Relaxed point defects in Zn4Ta2O9 (P-3c1)

Each is one defect in a periodic cell, named by the atoms that it adds and removes. Nearby atoms may have rearranged, and its site needn't be the most stable one. Unless it was free, the lattice is the bulk crystal's, which may come from another functional.

In in place of one Zn atom (InO72Ta16Zn31, charge +1), loosely relaxed in r2SCAN:
120
Lattice="10.3434 0 0 5.1717 8.9576 0 0 0 14.153" pbc="T T T"
Zn 5.176 2.993 0.221
In 10.344 2.984 0.208
Zn 7.75 7.464 0.22
Zn 12.934 7.457 0.219
O 3.465 0.092 1.171
O 8.648 0.102 1.171
O 0.975 1.412 1.242
O 6.103 1.432 1.17
O 8.495 2.929 1.242
O 3.345 2.96 1.171
O 6.025 4.584 1.192
O 11.219 4.616 1.243
O 3.542 5.926 1.19
O 8.692 5.896 1.169
O 5.946 7.405 1.19
O 11.118 7.434 1.169
Ta 2.639 4.491 2.02
Ta 7.721 4.518 2.017
Ta 5.156 8.904 2.018
Ta 10.344 8.957 1.991
Zn 2.568 1.485 2.825
Zn 7.76 1.512 2.828
Zn 5.172 5.971 2.838
Zn 10.36 5.959 2.829
O 6.654 0.01 3.527
O 4.42 1.28 3.528
O 9.608 1.278 3.542
O 1.848 3.203 3.543
O 4.071 4.472 3.536
O 9.231 4.477 3.542
O 7.021 5.769 3.536
O 9.613 7.667 3.528
O 14.77 7.674 3.536
O 7.004 3.21 3.554
O 12.207 5.77 3.553
O 6.648 8.938 3.554
Zn 5.165 2.973 4.304
Zn 10.344 2.986 4.274
Zn 7.773 7.465 4.305
Zn 12.923 7.478 4.307
Ta 0.012 0.012 5.096
Ta 5.172 0 5.073
Ta 7.762 4.464 5.096
Ta 12.915 4.482 5.094
O 5.938 1.536 5.878
O 11.116 1.543 5.896
O 3.533 3.049 5.883
O 8.707 3.038 5.896
O 6.046 4.38 5.893
O 11.208 4.378 5.896
O 8.522 6.016 5.882
O 13.698 6.011 5.893
O 6.114 7.526 5.894
O 11.289 7.527 5.879
O 8.631 8.854 5.879
O 13.802 8.852 5.88
Zn 2.592 1.493 6.841
Zn 7.755 1.488 6.84
Zn 5.172 5.972 6.837
Zn 10.341 5.976 6.841
Zn 5.173 2.988 7.312
Zn 10.344 2.986 7.314
Zn 7.756 7.464 7.312
Zn 12.931 7.463 7.313
O 1.715 0.1 8.269
O 6.889 0.105 8.258
O 4.224 1.433 8.257
O 9.402 1.433 8.271
O 1.817 2.945 8.272
O 6.988 2.943 8.267
O 4.307 4.583 8.274
O 9.471 4.577 8.271
O 6.808 5.916 8.274
O 11.987 5.913 8.268
O 4.403 7.414 8.273
O 9.578 7.417 8.259
Ta 5.172 0 9.054
Ta 2.591 4.48 9.066
Ta 7.754 4.482 9.063
Ta 5.171 8.952 9.064
Zn 2.59 1.491 9.865
Zn 7.754 1.488 9.862
Zn 5.172 5.971 9.865
Zn 10.342 5.977 9.864
O 8.87 0.006 10.611
O 0.747 1.271 10.614
O 5.91 1.281 10.6
O 3.32 3.195 10.612
O 8.485 3.193 10.613
O 6.281 4.48 10.625
O 11.454 4.491 10.614
O 3.326 5.758 10.625
O 8.5 5.753 10.612
O 5.911 7.675 10.624
O 11.086 7.675 10.6
O 8.865 8.956 10.6
Zn 10.343 2.986 11.165
Zn 5.166 2.982 11.328
Zn 7.765 7.461 11.327
Zn 12.93 7.472 11.326
Ta 10.345 8.956 12.128
Ta 2.602 4.484 12.15
Ta 7.744 4.487 12.152
Ta 5.17 8.941 12.153
O 4.435 1.548 12.937
O 9.372 7.542 12.937
O 12.055 8.819 12.937
O 9.538 1.524 12.969
O 12.014 3.017 12.97
O 6.839 3.052 12.98
O 4.308 4.378 12.957
O 9.482 4.411 12.967
O 6.983 6.017 12.957
O 12.155 5.985 12.979
O 14.57 7.515 12.956
O 6.867 8.872 12.978
Zn 7.684 1.447 13.918
Zn 2.663 1.45 13.917
Zn 5.172 5.972 13.92
Zn 10.341 6.052 13.914

In in place of one Zn atom (InO72Ta16Zn31, charge -1), loosely relaxed in r2SCAN:
120
Lattice="10.3434 0 0 5.1717 8.9576 0 0 0 14.153" pbc="T T T"
Zn 5.167 2.99 0.211
Zn 7.756 7.458 0.208
Zn 12.936 7.468 0.21
In 10.343 2.986 0.398
O 3.498 0.037 1.132
O 8.704 0.124 1.125
O 6.042 1.431 1.134
O 3.304 2.999 1.127
O 8.682 5.839 1.124
O 11.149 7.488 1.136
O 5.956 4.595 1.223
O 3.585 5.984 1.224
O 5.972 7.341 1.222
O 1.146 1.193 1.388
O 8.217 2.895 1.387
O 11.327 4.874 1.386
Ta 5.172 0 1.969
Ta 5.167 8.839 2.05
Ta 2.694 4.535 2.052
Ta 7.657 4.545 2.05
Zn 2.533 1.465 2.877
Zn 7.758 1.553 2.872
Zn 10.397 5.941 2.875
Zn 5.172 5.972 2.861
O 6.661 0.047 3.534
O 4.385 1.268 3.534
O 9.641 7.645 3.534
O 9.615 1.259 3.565
O 1.862 3.222 3.565
O 4.087 4.487 3.593
O 9.21 4.481 3.564
O 7 5.776 3.593
O 4.431 7.655 3.592
O 6.951 3.233 3.655
O 12.255 5.805 3.655
O 6.655 8.88 3.654
Zn 10.344 2.986 4.206
Zn 5.123 2.948 4.344
Zn 7.816 7.441 4.345
Zn 12.924 7.527 4.344
Ta 0.032 0.003 5.129
Ta 5.173 0 5.069
Ta 7.745 4.45 5.129
Ta 12.912 4.505 5.129
O 5.938 1.526 5.886
O 11.128 1.548 5.908
O 3.549 3.041 5.883
O 8.704 3.027 5.91
O 11.198 4.387 5.909
O 8.521 6.034 5.881
O 11.28 7.531 5.887
O 13.787 8.842 5.88
O 8.64 8.861 5.887
O 6.056 4.389 5.969
O 13.702 6 5.968
O 6.101 7.529 5.968
Zn 2.604 1.492 6.861
Zn 7.748 1.478 6.86
Zn 5.172 5.972 6.875
Zn 10.335 5.988 6.86
Zn 5.169 2.994 7.337
Zn 10.344 2.986 7.29
Zn 7.752 7.458 7.337
Zn 12.938 7.463 7.337
O 9.401 1.433 8.234
O 1.818 2.944 8.236
O 9.471 4.579 8.235
O 1.73 0.103 8.262
O 6.881 0.095 8.256
O 4.234 1.433 8.257
O 6.983 2.927 8.264
O 4.297 4.587 8.275
O 6.809 5.906 8.276
O 11.975 5.924 8.263
O 4.411 7.422 8.275
O 9.572 7.428 8.257
Ta 5.172 0 9.062
Ta 10.349 0.019 9.054
Ta 7.77 4.463 9.053
Ta 12.911 4.475 9.054
Zn 5.172 5.971 9.828
Zn 2.58 1.508 9.913
Zn 7.772 1.49 9.914
Zn 10.333 5.959 9.913
O 3.368 3.211 10.544
O 8.464 5.788 10.544
O 14.028 8.916 10.543
O 3.694 0.01 10.602
O 5.918 1.276 10.602
O 11.073 1.274 10.575
O 8.496 3.209 10.576
O 6.266 4.474 10.591
O 11.463 4.474 10.577
O 13.671 5.774 10.591
O 5.923 7.666 10.591
O 11.076 7.671 10.601
Zn 5.173 2.978 11.342
Zn 7.766 7.47 11.338
Zn 12.922 7.468 11.339
Zn 10.343 2.985 11.412
Ta 2.639 4.504 12.12
Ta 7.709 4.512 12.12
Ta 5.169 8.898 12.12
Ta 5.172 0 12.153
O 9.471 1.463 12.771
O 1.757 2.99 12.774
O 9.463 4.502 12.771
O 4.417 1.548 12.926
O 4.344 4.382 12.938
O 6.961 6.049 12.938
O 9.381 7.529 12.925
O 14.554 7.483 12.938
O 12.063 8.836 12.926
O 6.847 3.057 12.982
O 12.155 5.979 12.981
O 6.859 8.88 12.983
Zn 2.589 1.495 13.927
Zn 7.76 1.491 13.922
Zn 5.171 5.971 13.936
Zn 10.341 5.972 13.923

In in place of one Zn atom (InO72Ta16Zn31, atomic moments summing to 0.8 μB), loosely relaxed in r2SCAN:
120
Lattice="10.3434 0 0 5.1717 8.9576 0 0 0 14.153" pbc="T T T"
Zn 5.178 2.993 0.22
Zn 7.749 7.466 0.217
Zn 12.933 7.457 0.218
In 10.342 2.986 0.274
O 3.474 0.075 1.16
O 8.663 0.111 1.151
O 6.086 1.434 1.163
O 3.334 2.97 1.153
O 5.999 4.59 1.21
O 3.559 5.948 1.209
O 8.692 5.882 1.151
O 5.955 7.381 1.207
O 11.129 7.451 1.163
O 1.023 1.343 1.312
O 8.409 2.925 1.311
O 11.257 4.693 1.31
Ta 5.172 0 1.98
Ta 2.669 4.505 2.039
Ta 7.696 4.538 2.037
Ta 5.153 8.875 2.038
Zn 2.54 1.473 2.838
Zn 7.762 1.543 2.836
Zn 10.385 5.943 2.838
Zn 5.172 5.971 2.858
O 6.655 0.037 3.529
O 4.397 1.269 3.529
O 9.635 7.655 3.529
O 9.607 1.27 3.558
O 1.855 3.209 3.558
O 6.977 3.222 3.602
O 4.08 4.477 3.569
O 9.224 4.482 3.558
O 7.012 5.776 3.569
O 12.231 5.787 3.602
O 4.425 7.664 3.568
O 6.651 8.909 3.601
Zn 5.14 2.953 4.323
Zn 10.344 2.986 4.257
Zn 7.803 7.454 4.324
Zn 12.918 7.51 4.324
Ta 0.022 0.005 5.113
Ta 5.173 0 5.072
Ta 7.751 4.457 5.114
Ta 12.914 4.496 5.114
O 5.939 1.533 5.879
O 11.121 1.544 5.903
O 3.542 3.045 5.881
O 8.705 3.034 5.905
O 6.053 4.385 5.942
O 11.204 4.382 5.904
O 8.521 6.026 5.88
O 13.7 6.004 5.941
O 6.105 7.528 5.941
O 11.285 7.527 5.88
O 13.794 8.846 5.879
O 8.633 8.858 5.879
Zn 2.597 1.494 6.852
Zn 7.754 1.482 6.852
Zn 5.172 5.972 6.873
Zn 10.337 5.981 6.852
Zn 5.172 2.993 7.327
Zn 10.344 2.986 7.308
Zn 7.752 7.462 7.327
Zn 12.935 7.461 7.328
O 1.722 0.104 8.276
O 6.885 0.099 8.254
O 4.23 1.433 8.252
O 9.402 1.431 8.253
O 1.819 2.946 8.255
O 6.988 2.935 8.276
O 4.302 4.582 8.288
O 9.469 4.579 8.255
O 6.811 5.913 8.288
O 11.979 5.917 8.276
O 4.404 7.42 8.288
O 9.574 7.424 8.254
Ta 5.172 0 9.054
Ta 10.344 0.009 9.071
Ta 7.765 4.473 9.071
Ta 12.922 4.474 9.071
Zn 2.585 1.493 9.886
Zn 7.758 1.493 9.886
Zn 5.172 5.972 9.861
Zn 10.344 5.971 9.885
O 3.695 0 10.599
O 0.74 1.276 10.604
O 5.91 1.28 10.599
O 3.335 3.197 10.592
O 8.493 3.199 10.604
O 6.273 4.477 10.619
O 11.456 4.481 10.604
O 8.493 5.766 10.593
O 13.669 5.768 10.618
O 5.919 7.671 10.618
O 11.083 7.677 10.598
O 14.034 8.952 10.592
Zn 5.167 2.98 11.337
Zn 10.343 2.986 11.306
Zn 7.766 7.463 11.335
Zn 12.928 7.473 11.336
Ta 5.173 0 12.138
Ta 2.616 4.502 12.146
Ta 7.724 4.493 12.146
Ta 5.178 8.92 12.146
O 4.429 1.548 12.932
O 9.532 1.51 12.899
O 12.029 3.019 12.9
O 9.474 4.426 12.898
O 9.375 7.539 12.932
O 12.057 8.826 12.931
O 6.842 3.043 12.99
O 4.322 4.379 12.955
O 6.974 6.03 12.955
O 12.145 5.991 12.988
O 14.564 7.503 12.955
O 6.875 8.881 12.989
Zn 2.643 1.478 13.923
Zn 7.717 1.452 13.921
Zn 5.172 5.971 13.933
Zn 10.33 6.028 13.923
